Relaxed structures: GaZr on amorphous Al2O3

The learned potential PET-MAD made the oxide and the electrode by melting and quenching. DFT then relaxed the atoms toward forces of 0.1 eV/Å.

A periodic stack of oxide and electrode (Al58Ga29O87Zr28), relaxed in r2SCAN:
202
Lattice="10.5 0 0 0 10.5 0 0 0 27.543" pbc="T T T"
O 9.035 2.681 0.259
O 0.99 6.971 0.298
O 6.575 6.976 0.294
Al 5.009 1.527 0.405
Al 1.793 3.265 0.373
O 3.567 2.634 0.469
Al 8.448 10.363 0.534
O 9.005 8.599 0.582
O 9.2 6.036 0.652
O 0.448 4.249 1.054
Al 5.266 6.028 1.069
O 1.26 1.648 1.339
O 2.677 9.416 1.291
O 3.648 6.609 1.422
Al 7.572 7.949 1.354
O 6.927 9.54 1.505
Al 0.148 5.84 1.74
O 5.826 1.546 1.986
Al 9.114 2.469 2.018
O 8.575 0.783 2.067
O 7.831 3.621 2.519
O 5.891 5.285 2.494
Al 6.903 0.227 2.81
O 1.257 6.537 2.925
O 7.501 7.191 2.916
Al 2.342 9.715 2.906
Al 2.962 6.794 3.034
Al 1.181 1.5 3.141
Al 7.8 5.356 3.116
Al 6.404 2.755 3.165
O 10.332 2.678 3.293
O 9.567 5.649 3.333
O 0.637 10.236 3.417
O 2.888 0.785 3.495
O 2.952 8.359 3.854
O 3.484 5.478 4.06
O 6.103 9.604 4.086
O 7.179 1.474 4.152
O 5.178 3.407 4.208
Al 5.295 5.22 4.204
Al 0.255 6.42 4.417
Al 6.796 7.948 4.356
O 7.149 5.01 4.738
O 5.456 6.907 4.912
O 1.496 2.215 5.001
Al 0.14 3.328 4.954
Al 0.205 9.745 5.084
O 0.609 7.97 5.226
Al 2.716 1.01 5.267
O 0.947 4.962 5.28
O 8.058 8.115 5.485
Al 2.529 8.445 5.635
O 9.088 3.034 5.747
Al 2.737 5.183 5.693
Al 5.427 10.267 5.658
O 4.378 1.234 5.82
Al 7.929 1.512 5.782
O 1.825 10.086 5.848
O 9.337 0.074 5.853
Al 5.018 2.904 5.917
Al 7.788 4.227 6.192
O 4.257 9.041 6.155
O 3.006 6.847 6.341
O 3.911 4.138 6.394
O 6.923 0.11 6.541
O 6.7 2.833 6.463
Al 4.748 7.365 6.506
Al 8.211 9.37 6.645
O 8.101 5.391 7.421
O 5.877 7.308 7.745
O 8.444 8.471 8.134
Al 7.492 6.886 8.165
Ga 0.406 3.789 9.136
Ga 8.504 4.341 9.276
Zr 8.717 8.76 10.217
Zr 9.303 1.828 10.294
Ga 0.737 10.14 10.252
Ga 2.046 5.092 10.465
Ga 3.431 10.267 10.507
Ga 7.5 6.228 10.614
Zr 1.834 2.146 10.72
Ga 7.036 0.496 10.934
Ga 4.647 5.815 10.947
Zr 5.597 8.449 10.921
Zr 6.754 3.534 11.307
Zr 2.219 7.817 11.301
Ga 3.994 3.462 11.486
Zr 9.817 4.625 11.932
Zr 4.782 1.013 12.723
Ga 10.368 7.204 12.721
Ga 2.042 0.087 12.78
Zr 9.888 9.867 12.829
Ga 10.425 2.121 12.93
Ga 7.118 9.609 13.01
Ga 4.443 7.098 13.091
Zr 7.413 6.903 13.219
Zr 2.214 5.309 13.342
Ga 2.386 2.546 13.526
Zr 7.795 1.741 13.777
Zr 5.466 4.161 13.783
Ga 8.277 4.456 14.248
Zr 2.143 8.318 14.341
Zr 5.216 9.068 14.916
Ga 3.25 0.501 15.274
Zr 0.422 0.612 15.336
Zr 0.297 3.61 15.429
Zr 9.922 6.6 15.426
Ga 4.55 6.326 15.491
Zr 3.427 3.48 15.849
Zr 8.129 9.653 15.812
Ga 7.241 7.074 15.95
Ga 2.011 5.953 16.029
Zr 5.742 1.293 16.395
Ga 8.452 2.078 16.484
Zr 6.596 4.402 16.608
Ga 0.119 8.862 17.071
Zr 2.786 8.478 17.202
Ga 9.2 4.688 17.614
Zr 2.146 1.514 17.82
Ga 4.09 5.623 17.939
Zr 5.764 7.962 17.919
Ga 9.807 0.506 18.102
Ga 4.599 3.066 18.288
Zr 1.368 4.957 18.404
Zr 8.634 7.34 18.458
Ga 4.417 10.362 18.523
Ga 7.264 10.351 18.554
Ga 10.406 2.742 19.088
Zr 7.354 2.61 19.232
O 6.794 6.96 19.49
O 1.619 6.399 19.901
O 7.732 4.344 20.549
Al 6.518 5.592 20.514
O 9.247 7.538 20.504
Al 3.352 6 20.602
Al 4.957 8.889 20.803
O 6.228 2.168 20.999
O 4.923 4.931 20.981
Al 0.354 6.967 20.996
Al 9.363 4.077 21.225
O 6.731 9.024 21.324
Al 6.724 0.396 21.353
O 3.841 7.615 21.374
Al 7.926 7.81 21.683
O 4.846 10.414 21.733
Al 5.25 3.381 21.799
O 10.369 5.446 21.86
O 6.854 6.414 22.091
O 2.579 5.561 22.2
O 1.038 7.952 22.275
O 3.957 2.439 22.518
O 7.803 0.716 22.649
O 9.233 3.279 22.714
Al 2.737 7.28 22.907
Al 4.246 0.728 23.089
Al 1.121 5.162 23.118
O 8.761 7.956 23.229
O 5.889 4.007 23.394
Al 8.481 2.005 23.527
Al 5.963 5.791 23.483
O 1.353 3.557 23.827
O 2.63 0.926 23.871
Al 2.847 2.716 23.86
O 4.414 6.564 23.9
Al 10.482 7.795 23.888
O 3.158 8.785 24.019
O 1.269 6.547 24.224
O 5.389 0.934 24.456
O 0.368 9.474 24.474
O 9.864 1.54 24.633
Al 2.02 9.986 24.629
Al 5.697 2.715 24.736
Al 7.801 8.048 24.771
O 7.463 2.513 24.923
O 6.952 6.377 24.892
Al 4.392 7.909 24.984
Al 0.24 3.011 25.127
O 3.967 3.299 25.06
O 5.922 8.702 25.182
O 8.015 9.789 25.189
Al 9.616 10.436 25.289
O 9.416 7.539 25.558
Al 6.306 10.389 25.715
O 10.1 4.431 25.776
O 1.273 2.341 26.434
O 2.143 10.247 26.377
Al 6.738 5.764 26.507
O 3.539 7.797 26.565
Al 7.55 2.59 26.72
O 5.685 2.696 26.716
Al 4.106 3.811 26.745
O 7.657 4.403 26.898
O 9.979 0.126 27.027
O 7.281 0.795 27.031
O 5.097 5.258 27.017
O 2.602 4.754 27.122
O 4.821 10.477 27.072
Al 9.906 7.395 27.203
Al 1.055 0.809 27.332
Al 9.423 4.404 27.344
Al 3.416 9.448 27.319
Al 2.614 6.488 27.426

A periodic stack of oxide and electrode (Al58Ga29O87Zr28), relaxed in r2SCAN:
202
Lattice="10.5 0 0 0 10.5 0 0 0 27.1433" pbc="T T T"
O 9.919 0.762 0.072
O 2.44 1.676 0.347
O 7.156 2.304 0.331
O 6.818 7.388 0.493
O 2.216 9.726 0.581
Al 2.186 7.818 0.714
Al 8.273 1.013 0.877
Al 0.335 9.823 0.909
O 4.087 7.913 1.001
O 5.132 3.506 1.103
O 0.316 3.015 1.244
Al 6.95 4.019 1.163
Al 1.438 4.512 1.32
O 2.268 6.203 1.513
O 0.586 8.154 1.648
Al 2.441 0.671 1.753
O 10.387 5.248 1.979
O 6.644 5.463 2.309
Al 7.188 7.121 2.257
O 0.863 0.314 2.447
O 8.644 0.524 2.481
Al 4.167 3.208 2.549
O 7.991 3.506 2.488
Al 9.721 3.664 2.461
O 2.657 4.113 2.707
Al 10.487 6.854 2.674
Al 4.473 8.141 2.715
O 3.681 1.467 2.824
O 6.197 8.393 3.044
O 8.775 7.246 3.064
Al 2.675 5.833 3.184
Al 10.012 0.842 3.495
O 4.135 6.662 3.643
O 3.627 9.386 3.637
O 10.089 2.617 3.851
O 5.209 3.661 3.912
Al 7.057 4.451 3.886
O 1.222 6.474 3.94
Al 4.18 0.494 4.206
O 9.011 5.047 4.536
O 5.927 0.384 4.602
Al 6.432 9.161 4.709
O 6.773 6.074 4.843
Al 8.477 6.763 4.869
O 9.997 0.052 5.088
O 7.505 3.135 5.128
Al 9.271 3.457 5.216
Al 5.107 6.521 5.229
O 7.914 8.544 5.332
Al 4.364 3.685 5.522
O 2.825 2.832 5.623
O 5.093 8.286 5.57
Al 3.402 8.918 5.608
Al 6.655 1.698 5.734
Al 1.078 6.587 5.749
O 3.414 0.188 5.795
O 9.966 7.369 5.764
Al 9.496 9.062 5.99
O 4.302 5.287 6.051
O 2.229 7.83 6.073
O 5.134 2.32 6.393
O 1.065 4.993 6.38
O 10.232 2.615 6.467
O 7.866 0.902 6.59
Al 1.416 3.344 6.625
Al 9.566 0.979 6.701
Al 3.555 1.545 6.998
O 9.958 9.923 7.498
O 2.114 2.254 7.87
Ga 5.372 7.663 9.029
Ga 4.962 0.792 9.232
Ga 6.857 9.685 9.231
Ga 3.095 9.531 9.316
Zr 9.921 9.986 9.625
Zr 2.23 1.847 9.89
Ga 9.642 2.452 9.891
Zr 2.762 6.94 10.057
Ga 10.459 7.234 10.066
Zr 5.635 5.484 10.662
Zr 7.792 7.699 10.784
Ga 4.863 2.582 10.922
Zr 7.365 1.177 11.042
Ga 3.135 4.344 11.018
Ga 8.12 4.096 11.294
Zr 0.427 4.541 11.341
Zr 4.906 8.938 11.546
Zr 1.77 9.52 11.753
Ga 0.247 1.306 11.892
Ga 0.609 7.134 12.491
Ga 4.73 0.961 13.033
Zr 9.174 9.474 12.967
Zr 3.343 6.473 13.068
Ga 6.106 6.763 13.051
Zr 5.911 3.795 13.218
Zr 2.465 2.795 13.377
Zr 8.735 5.987 13.374
Zr 9.443 2.951 13.716
Ga 7.246 1.095 13.828
Ga 3.288 9.383 14.042
Ga 0.851 5.078 14.296
Zr 0.882 0.658 14.59
Zr 5.988 9.133 14.639
Zr 0.784 8.236 14.985
Ga 3.737 4.641 15.308
Ga 8.41 7.838 15.386
Zr 5.118 2.154 15.627
Ga 7.535 3.313 15.711
Zr 6.337 5.768 15.812
Ga 3.512 7.371 15.778
Zr 8.527 0.012 16.084
Zr 1.683 2.967 16.43
Zr 9.466 5.474 16.58
Zr 3.34 10.483 16.683
Ga 9.547 2.378 16.807
Ga 1.726 5.779 16.929
Ga 0.682 10.44 17.235
Ga 6.064 10.414 17.215
Ga 9.883 8.3 17.575
Ga 4.676 8.129 17.824
Ga 3.849 2.383 17.973
Zr 7.317 8.008 18.13
Zr 4.241 5.201 18.317
Zr 6.851 2.464 18.43
Zr 1.945 8.212 18.358
Ga 7.237 5.355 18.561
Ga 9.359 3.909 18.854
Al 3.248 0.172 19.683
O 5.322 2.157 20.085
O 7.599 8.542 20.145
O 7.6 0.789 20.213
O 2.099 9.362 20.218
O 4.523 4.647 20.383
O 10.315 3.255 20.481
O 10.057 0.588 20.613
Al 8.962 2.044 20.61
O 2.567 1.657 20.668
Al 8.658 9.83 20.725
O 4.688 10.058 20.796
Al 5.977 0.787 20.931
Al 3.902 2.982 20.853
Al 7.392 6.92 20.925
Al 0.74 9.911 21.14
Al 1.28 2.792 21.265
O 5.55 7.119 21.294
O 10.052 8.647 21.357
O 2.404 4.096 21.573
Al 5.436 5.41 21.638
O 7.162 5.087 21.678
Al 4.715 8.58 21.776
O 8.461 2.427 22.36
O 8.309 10.001 22.488
O 6.197 1.206 22.58
O 8.001 7.333 22.616
O 4.213 2.804 22.716
Al 8.161 4.138 22.765
O 3.297 8.47 22.875
O 1.136 10.294 22.865
O 0.804 2.533 23.005
Al 9.294 8.52 22.988
Al 3.281 4.252 23.076
O 4.737 5.276 23.293
O 5.667 8.902 23.273
Al 7.826 0.965 23.386
O 9.615 4.767 23.582
Al 1.8 8.876 23.686
Al 0.507 1.069 23.929
Al 5.189 1.829 23.916
Al 6.97 7.94 23.928
O 0.311 7.961 23.938
Al 0.541 3.917 24.072
O 7.319 4.203 24.349
O 2.122 4.757 24.316
Al 4.242 9.322 24.312
O 4.069 0.594 24.515
O 9.371 0.705 24.476
Al 5.68 4.936 24.843
O 8.329 8.715 24.766
O 6.687 1.005 24.875
O 6.562 6.623 25.094
O 2.626 9.294 25.179
O 5.087 3.222 25.303
O 1.453 1.325 25.363
Al 8.824 4.482 25.371
O 10.239 3.395 25.607
Al 0.12 7.474 25.638
O 5.281 8.867 25.774
Al 9.044 10.069 25.841
Al 2.643 5.442 25.94
O 9.379 6.246 25.858
O 4.379 5.904 26.041
Al 2.916 0.467 26.081
Al 6.117 10.407 26.142
O 1.713 6.957 26.263
Al 7.754 6.554 26.422
O 10.259 8.942 26.516
Al 0.87 2.404 26.784
O 7.634 4.824 26.845
Al 5.155 7.401 26.776
Al 5.435 2.413 26.87
O 1.975 4.144 26.852
O 4.799 0.773 26.954
O 7.634 10.175 26.99

A periodic stack of oxide and electrode (Al58Ga29O87Zr28), relaxed in r2SCAN:
202
Lattice="10.5 0 0 0 10.5 0 0 0 27.6334" pbc="T T T"
O 9.004 8.224 0.146
O 1.241 0.593 0.386
O 6.706 10.401 0.407
O 6.41 7.295 0.545
O 8.912 1.731 0.569
Al 7.152 5.742 0.737
Al 7.332 8.752 0.761
Al 10.116 7.028 0.866
Al 10.444 1.331 1.312
Al 4.101 5.936 1.297
Al 2.744 1.274 1.384
O 5.637 4.885 1.395
Al 2.627 8.612 1.558
O 8.693 6.2 1.728
Al 7.761 0.783 1.823
O 1.13 7.55 1.807
O 3.747 2.633 2.045
O 6.651 2.062 2.235
Al 5.442 3.257 2.303
O 3.918 7.539 2.27
O 2.913 10.215 2.34
O 2.854 5.135 2.378
O 7.706 9.451 2.379
O 1.246 1.978 2.476
O 9.517 0.781 2.732
Al 1.757 6.345 3.087
Al 8.983 5.907 3.405
Al 3.067 3.523 3.462
O 0.225 5.592 3.457
O 4.832 3.987 3.848
Al 0.259 1.255 3.874
Al 2.943 0.102 4.08
O 8.657 4.29 4.058
Al 4.329 7.747 4.112
Al 7.683 8.917 4.055
O 8.763 7.402 4.336
O 6.195 7.972 4.338
O 2.414 7.328 4.398
O 3.36 1.76 4.507
O 1.229 10.445 4.642
O 1.942 4.218 4.729
Al 0.077 4.274 4.681
O 4.056 9.443 4.779
O 0.06 2.502 5.058
O 8.002 10.297 5.074
Al 5.123 4.744 5.398
O 4.624 6.442 5.367
O 6.207 2.231 5.635
Al 4.504 2.038 5.846
Al 8.133 4.163 5.779
O 6.738 5.25 5.925
Al 6.241 7.141 5.979
Al 7.487 1.12 6.087
O 9.643 5.287 6.053
Al 9.303 7.081 6.051
Al 1.969 7.345 6.149
O 0.266 8.057 6.183
Al 0.932 9.729 6.286
O 4.053 3.709 6.396
O 8.569 2.565 6.508
Al 2.385 4.325 6.483
Al 4.175 9.536 6.619
O 7.815 7.652 6.826
O 2.495 8.963 6.772
Al 10.327 2.248 6.936
O 4.399 0.722 7.009
O 2.206 5.927 7.015
O 5.496 8.461 7.055
O 0.383 0.566 7.232
O 1.152 3.397 7.327
O 7.118 0.26 7.646
Al 7.03 8.965 7.963
Zr 5.698 1.367 8.876
Zr 0.975 3.71 9.437
Zr 0.814 0.626 9.469
Ga 9.002 2.382 9.54
Ga 6.756 4.423 9.586
Ga 3.212 2.163 9.941
Ga 10.284 8.582 9.894
Ga 3.51 10.203 10.064
Ga 0.363 6.316 10.197
Zr 7.517 7.071 10.248
Zr 8.279 10.317 10.403
Ga 9.029 4.665 10.734
Zr 4.447 4.36 11.078
Zr 5.849 9.62 11.47
Zr 6.832 2.317 11.57
Zr 2.31 8.191 11.559
Ga 5.102 7.032 11.671
Ga 1.946 5.159 11.809
Ga 0.228 10.121 12.085
Zr 10.165 2.317 12.152
Zr 2.724 1.121 12.532
Zr 9.272 7.79 12.665
Zr 7.153 5.105 12.898
Ga 10.019 4.936 13.08
Ga 5.51 0.92 13.612
Zr 8.413 0.537 13.742
Ga 4.603 3.278 13.668
Ga 1.264 6.696 13.803
Zr 4.068 6.112 14.061
Ga 6.697 7.764 14.125
Zr 4.059 9.07 14.069
Zr 1.895 3.953 14.362
Zr 1.073 9.238 14.632
Ga 0.822 1.457 14.799
Ga 9.623 3.223 15.063
Zr 6.887 2.721 15.409
Ga 8.861 8.974 15.412
Zr 9.375 6.173 15.464
Zr 3.575 1.252 15.639
Ga 6.582 5.411 15.653
Zr 6.335 10.168 15.919
Zr 2.151 6.492 16.535
Zr 4.158 4.214 16.611
Ga 3.298 9.13 16.797
Zr 5.349 7.317 17.053
Zr 9.188 0.777 17.19
Ga 1.398 0.397 17.261
Zr 1.207 3.391 17.314
Ga 0.152 8.426 17.268
Ga 5.618 1.84 17.567
Ga 8.849 3.796 17.616
Ga 7.792 8.722 17.809
Ga 7.797 6.207 17.87
Ga 10.492 5.817 18.073
Ga 3.34 2.031 18.57
Ga 3.649 5.492 18.846
Zr 6.423 4.209 18.934
O 9.203 0.753 19.334
Al 8.771 9.548 20.031
Al 8.381 1.701 20.538
O 7.029 2.854 20.582
O 10.434 9.036 20.652
O 3.484 6.108 20.792
O 2.844 9.327 20.76
O 7.081 5.388 20.873
O 5.524 8.299 21.031
O 7.698 0.103 21.144
O 5.094 0.846 21.088
Al 3.332 1.329 21.085
O 1.465 1.256 21.208
O 9.992 5.746 21.174
Al 3.725 7.893 21.196
O 8.3 7.988 21.222
Al 1.306 9.942 21.254
O 9.482 2.919 21.363
O 3.988 3.184 21.39
Al 8.627 4.612 21.389
Al 6.819 7.07 21.38
Al 5.614 2.471 21.531
Al 9.993 7.488 21.451
Al 6.075 9.976 21.583
Al 3.214 4.704 21.914
Al 0.656 2.646 21.987
O 1.467 4.276 22.239
O 3.443 7.658 22.946
Al 0.163 5.425 23.043
O 0.516 7.192 22.95
O 1.197 9.71 23.003
O 3.38 0.992 23.055
O 8.78 5.019 23.166
O 6.452 6.902 23.155
O 5.92 2.458 23.252
O 5.803 10.019 23.31
O 4.199 5.038 23.416
O 0.721 2.093 23.658
Al 4.737 6.73 23.808
Al 1.842 8.17 23.844
Al 1.904 0.548 23.932
Al 4.92 1.062 24.008
Al 7.597 5.91 24.186
Al 5.278 3.8 24.284
O 0.459 4.876 24.783
O 6.375 4.945 24.913
Al 6.022 9.217 24.895
O 2.566 9.404 25.047
O 4.269 2.59 25.052
Al 0.667 3.036 25.184
O 2.216 6.891 25.187
O 4.898 7.805 25.25
O 8.8 6.566 25.365
O 7.598 8.985 25.455
O 5.248 0.169 25.572
O 1.778 1.239 25.633
O 0.106 9.166 25.886
O 9.618 3.231 26.03
Al 9.088 8.336 25.962
Al 9.55 5.103 26.153
Al 3.342 7.888 26.168
Al 3.099 2.292 26.266
O 2.037 3.717 26.33
Al 1.849 5.554 26.323
Al 1.517 10.021 26.491
O 6.599 2.374 26.725
Al 5.671 0.978 27.081
Al 8.181 2.892 27.062
O 8.128 4.692 27.324
O 0.278 5.902 27.254
O 3.308 6.252 27.342
O 3.872 1.352 27.546
O 2.699 8.924 27.481

A periodic stack of oxide and electrode (Al58Ga29O87Zr28), relaxed in r2SCAN:
202
Lattice="10.5 0 0 0 10.5 0 0 0 26.6305" pbc="T T T"
O 7.969 0.403 0.099
Al 4.642 5.166 0.291
O 5.075 3.386 0.508
Al 7.49 6.996 0.525
O 5.702 6.498 0.594
O 2.911 5.352 0.744
O 3.557 8.475 0.829
O 4.327 0.715 0.854
Al 1.947 7.512 1.049
Al 2.713 10.155 1.067
Al 0.539 2.111 1.19
O 0.494 6.257 1.283
Al 6.681 3.252 1.384
O 6.78 8.555 1.415
O 1.268 9.125 1.625
Al 5.083 8.009 1.725
Al 8.275 0.729 1.773
O 1.892 1.113 1.849
O 1.3 3.534 1.752
O 8.417 6.888 2.123
O 6.733 1.565 2.182
O 9.622 1.824 2.248
Al 1.887 5.152 2.35
Al 5.131 0.778 2.425
O 9 9.756 2.37
O 6.688 4.536 2.5
O 2.493 6.865 2.687
Al 9.957 6.341 2.825
Al 7.925 8.435 2.789
O 4.93 9.586 2.858
Al 2.49 2.506 2.96
Al 0.176 9.37 2.975
O 3.181 4.165 3.177
O 5.135 7.033 3.307
O 4.09 1.722 3.464
O 10.179 7.845 3.737
O 0.492 5.259 3.788
Al 6.441 5.733 3.75
Al 10.182 1.647 3.94
Al 3.276 7.319 4.224
O 1.249 2.356 4.272
O 0.128 10.476 4.326
O 7.238 8.755 4.377
Al 5.54 9.19 4.485
O 7.859 6.278 4.669
O 1.941 8.539 4.716
Al 3.787 4.498 4.775
O 8.73 1.488 4.904
O 5.442 4.98 5.038
O 5.789 0.336 5.07
O 2.792 5.864 5.207
Al 4.496 1.636 5.274
Al 0.393 8.085 5.445
O 4.243 8.455 5.378
Al 1.083 5.29 5.524
Al 7.186 1.249 5.73
O 3.453 3.053 5.663
Al 7.953 7.704 5.739
O 6.076 2.573 5.845
O 3.076 0.65 5.88
Al 9.61 0.155 6.012
Al 1.845 2.191 6.018
O 9.422 8.848 6.031
Al 2.848 9.419 5.994
O 1.042 3.821 6.514
Al 6.15 4.229 6.479
O 0.513 6.663 6.47
O 0.479 1.097 6.73
O 8.06 0.398 6.998
O 1.628 9.073 7.252
O 9.172 3.898 7.802
Ga 6.897 7.432 7.978
Al 0.344 3.63 8.208
Zr 1.375 0.39 8.557
Zr 1.069 7.509 8.602
Ga 5.109 9.184 8.63
Ga 5.063 3.88 8.678
Zr 7.803 4.794 8.816
Ga 2.931 2.65 8.861
Zr 7.605 10.285 8.905
Ga 2.447 5.232 9.613
Zr 4.765 6.707 9.721
Ga 9.927 9.319 9.997
Zr 4.663 0.945 10.097
Ga 3.09 8.966 10.144
Ga 7.101 2.3 10.15
Ga 9.768 1.4 10.264
Ga 10.27 5.497 10.605
Zr 7.881 7.323 10.666
Zr 1.385 3.09 11.105
Zr 4.65 3.957 11.267
Zr 1.329 10.409 11.875
Ga 10.432 7.76 12.022
Zr 7.894 4.332 12.074
Zr 5.339 9.085 12.076
Zr 2.71 6.754 12.186
Zr 8.308 10.159 12.279
Ga 5.671 6.324 12.382
Ga 6.304 1.941 12.642
Ga 3.696 1.665 12.697
Ga 10 2.224 12.865
Ga 2.716 4.218 13.392
Zr 0.103 5.082 13.643
Zr 7.967 7.286 13.662
Ga 3.145 9.855 14.057
Ga 10.137 0.125 14.29
Zr 5.329 4.18 14.324
Zr 0.946 8.258 14.557
Zr 1.833 1.859 14.741
Zr 4.669 7.627 14.786
Zr 5.417 0.509 14.921
Ga 8.093 4.818 14.944
Zr 8.243 2.097 15.04
Zr 8.03 9.423 15.625
Zr 2.255 5.351 15.944
Ga 10.44 3.532 16.203
Ga 6.898 6.763 16.266
Ga 4.236 2.578 16.6
Zr 9.663 6.444 16.715
Ga 4.825 5.422 16.901
Ga 6.72 3.625 16.983
Zr 10.438 0.486 17.127
Ga 5.525 9.119 17.246
Zr 3.037 0.016 17.362
Ga 3.498 7.58 17.419
Ga 1.073 8.315 17.394
Ga 1.873 2.631 17.535
Zr 6.819 1.03 17.814
Ga 8.227 8.722 18.193
O 9.367 5.794 18.715
O 10.267 0.509 19.378
Al 10.223 7.216 19.519
O 2.862 0.229 19.659
O 7.611 1.697 19.808
Al 1.196 10.04 19.816
Al 8.931 4.701 19.963
O 8.679 8.162 20.055
O 0.961 8.325 20.244
Al 9.327 1.645 20.262
Al 3.377 1.8 20.288
O 10.006 3.32 20.285
O 4.802 2.927 20.397
O 7.266 4.364 20.355
O 0.803 5.902 20.491
Al 6.523 2.813 20.67
O 6.106 7.232 20.778
O 2.437 3.238 20.899
Al 0.972 4.173 20.94
Al 1.937 7.154 21.236
Al 7.401 8.381 21.283
Al 3.961 4.203 21.443
O 3.27 5.856 21.433
O 3.405 8.297 21.389
O 8.92 5.705 21.482
Al 7.087 5.832 21.518
O 1.359 10.456 21.66
Al 4.627 7.024 21.783
O 3.901 0.935 21.944
O 7.001 9.913 21.865
O 9.3 1.126 22.001
Al 3.032 9.894 22.011
O 5.57 5.087 22.06
O 6.49 2.109 22.381
O 0.552 4.484 22.637
Al 7.648 0.759 22.652
Al 10.144 6.061 22.747
Al 0.278 0.616 22.843
O 7.554 7.306 22.758
O 0.943 7.357 22.868
Al 4.811 1.94 23.077
O 4.139 3.548 23.137
O 4.953 6.943 23.578
O 2.957 9.306 23.733
O 0.91 2.008 23.791
Al 5.018 5.08 23.832
Al 0.155 3.625 24.097
Al 6.618 7.244 24.254
Al 1.353 8.489 24.265
O 0.449 10.065 24.27
O 7.912 0.556 24.383
O 9.525 5.783 24.358
O 8.988 3.184 24.484
O 6.657 5.343 24.638
O 4.609 1.262 24.722
Al 4.031 9.997 24.975
O 5.611 9.32 25.075
Al 1.283 1.043 25.266
Al 8.172 4.622 25.275
O 3.982 4.907 25.273
O 0.819 4.551 25.509
Al 8.58 1.785 25.634
O 7.652 7.986 25.571
Al 7.24 9.762 25.554
O 1.145 7.491 25.776
O 2.501 10.414 25.93
O 2.533 2.53 25.987
Al 2.444 4.299 25.998
Al 10.402 6.096 26.028
O 10.392 1.592 26.269
Al 4.197 2.031 26.307
O 7.722 3.135 26.559
O 8.675 5.714 26.594
